Relaxed crystal structures

Ti2VO5 (Cc), relaxed in r2SCAN+U:
{"group": "Cc", "cell": {"a": 10.151, "b": 5.065, "c": 7.141, "beta": 111.57}, "sites": [["Ti", "4a", 0, 0.0118, 0], ["V", "4a", 0.12, 0.4999, 0.2141], ["Ti", "4a", 0.8633, 0.4921, 0.7716], ["O", "4a", -0.0067, 0.1857, 0.2518], ["O", "4a", 0.0765, 0.3207, 0.9386], ["O", "4a", 0.9143, 0.6555, 0.0461], ["O", "4a", 0.19, 0.1426, 0.6509], ["O", "4a", 0.8147, 0.8359, 0.3461]]}

Ti2VO5 (Cc), relaxed in r2SCANh:
{"group": "Cc", "cell": {"a": 10.096, "b": 5.035, "c": 7.119, "beta": 111.57}, "sites": [["Ti", "4a", 0, 0.014, 0], ["V", "4a", 0.1187, 0.4987, 0.2107], ["Ti", "4a", 0.8631, 0.4921, 0.769], ["O", "4a", -0.007, 0.1847, 0.2493], ["O", "4a", 0.0769, 0.3203, 0.9359], ["O", "4a", 0.9137, 0.6555, 0.0434], ["O", "4a", 0.1901, 0.1436, 0.6482], ["O", "4a", 0.8145, 0.8352, 0.3438]]}

Ba2Cr2Ti4O13 (C2/m), relaxed in r2SCAN+U:
{"group": "C2/m", "cell": {"a": 14.934, "b": 3.912, "c": 9.143, "beta": 98.17}, "sites": [["Ba", "4i", 0.4472, 0, 0.228], ["Cr", "4i", 0.2437, 0, 0.7592], ["Ti", "4i", 0.1245, 0, 0.0876], ["Ti", "4i", 0.1665, 0, 0.4364], ["O", "2a", 0, 0, 0], ["O", "4i", 0.0686, 0, 0.3009], ["O", "4i", 0.1297, 0, 0.6176], ["O", "4i", 0.1697, 0, 0.9169], ["O", "4i", 0.2385, 0, 0.2441], ["O", "4i", 0.3009, 0, 0.5715], ["O", "4i", 0.3666, 0, 0.8841]]}

Fe7Ti3O15 (P-1), relaxed in r2SCAN+U:
{"group": "P-1", "cell": {"a": 5.066, "b": 5.085, "c": 23.475, "alpha": 84.93, "beta": 84.3, "gamma": 60.2}, "sites": [["Fe", "2i", 0.0243, 0.0348, 0.4115], ["Fe", "2i", 0.1304, 0.1373, 0.1103], ["Fe", "2i", 0.1716, 0.1703, 0.9869], ["Fe", "2i", 0.2348, 0.2075, 0.8193], ["Fe", "2i", 0.3556, 0.3798, 0.3857], ["Fe", "2i", 0.4286, 0.4298, 0.2087], ["Fe", "2i", 0.4713, 0.4798, 0.0857], ["Ti", "2i", 0.0596, 0.0784, 0.2848], ["Ti", "2i", 0.2832, 0.2613, 0.6902], ["Ti", "2i", 0.329, 0.3262, 0.5124], ["O", "2i", 0.0239, 0.3807, 0.3439], ["O", "2i", 0.0239, 0.782, 0.249], ["O", "2i", 0.031, 0.6439, 0.4534], ["O", "2i", 0.1389, 0.4609, 0.1483], ["O", "2i", 0.1518, 0.8466, 0.0488], ["O", "2i", 0.1555, 0.5403, 0.951], ["O", "2i", 0.2386, 0.8531, 0.8544], ["O", "2i", 0.2404, 0.5628, 0.7497], ["O", "2i", 0.2498, 0.9633, 0.6555], ["O", "2i", 0.3526, 0.7729, 0.3455], ["O", "2i", 0.3582, 0.6296, 0.5489], ["O", "2i", 0.3737, 0.0308, 0.453], ["O", "2i", 0.4269, 0.0391, 0.2501], ["O", "2i", 0.4506, 0.7719, 0.1464], ["O", "2i", 0.4547, 0.1563, 0.0489]]}
